Relaxed point defects in TiVMoN3 (P21/m)

Each is one defect in a periodic cell, named by the atoms that it adds and removes. Nearby atoms may have rearranged, and its site needn't be the most stable one. Unless it was free, the lattice is the bulk crystal's, which may come from another functional.

One interstitial H atom (HMo12N36Ti12V12, net moment 1.1 μB), relaxed in r2SCAN with the lattice free:
73
Lattice="7.384 0 -4.2559 -7.3877 5.3306 12.7614 -14.7754 0 25.5228" pbc="T T T"
V 4.104 1.308 1.403
Mo 1.645 1.314 2.836
Ti -0.807 1.308 4.242
V 1.645 1.309 5.652
N 0.039 2.631 5.663
Mo -0.817 1.308 7.089
N -2.498 2.637 7.052
H -0.769 3.98 7.074
Ti -3.276 1.309 8.497
N -4.918 2.649 8.5
Ti -1.658 3.98 8.543
N -2.429 2.648 9.939
Mo -4.093 3.98 9.911
N -2.429 5.312 9.939
Mo -3.28 1.314 11.342
N -4.947 2.646 11.316
V -6.496 3.98 11.349
Ti -5.734 1.308 12.757
N -7.367 2.632 12.769
Ti -4.098 3.98 12.756
N -7.367 5.328 12.769
V -8.197 1.309 14.17
V -3.284 1.321 14.165
N -4.893 2.651 14.192
Mo -6.557 3.98 14.171
N -4.893 5.309 14.192
Mo -5.742 1.315 15.598
N -7.408 2.647 15.569
V -9.018 3.98 15.6
N -7.408 5.313 15.569
Ti -8.195 1.321 17.004
N -9.842 2.649 17.006
Ti -6.562 3.98 17.008
N -9.842 5.311 17.006
V -5.743 1.32 18.414
N -7.353 2.652 18.444
Mo -9.019 3.98 18.418
N -7.353 5.308 18.444
N -9.873 2.647 19.823
N -9.873 5.313 19.823
Mo -8.205 1.321 19.851
V -11.481 3.98 19.851
Ti -10.664 1.32 21.259
N -12.304 2.648 21.261
Ti -9.026 3.98 21.259
N -12.304 5.312 21.261
N -9.816 2.65 22.699
Mo -11.481 3.98 22.67
N -9.816 5.31 22.699
Mo -10.668 1.316 24.103
N -12.334 2.646 24.076
V -13.945 3.98 24.101
N -12.334 5.314 24.076
Ti -13.121 1.321 25.518
N -14.767 2.65 25.516
Ti -11.494 3.98 25.511
N -14.767 5.31 25.516
V -15.585 1.32 26.931
Mo -13.945 3.98 26.923
N -12.279 2.651 26.954
N -12.279 5.309 26.954
N -14.797 2.647 28.33
N -14.797 5.313 28.33
V -16.412 3.98 28.352
N -17.232 2.645 29.77
Ti -13.951 3.98 29.762
N -17.232 5.315 29.77
Mo -16.432 3.98 31.141
N -14.737 5.329 31.186
V -18.877 3.98 32.614
N -17.274 5.323 32.574
N -19.693 5.311 34.023
N -19.722 5.314 36.839
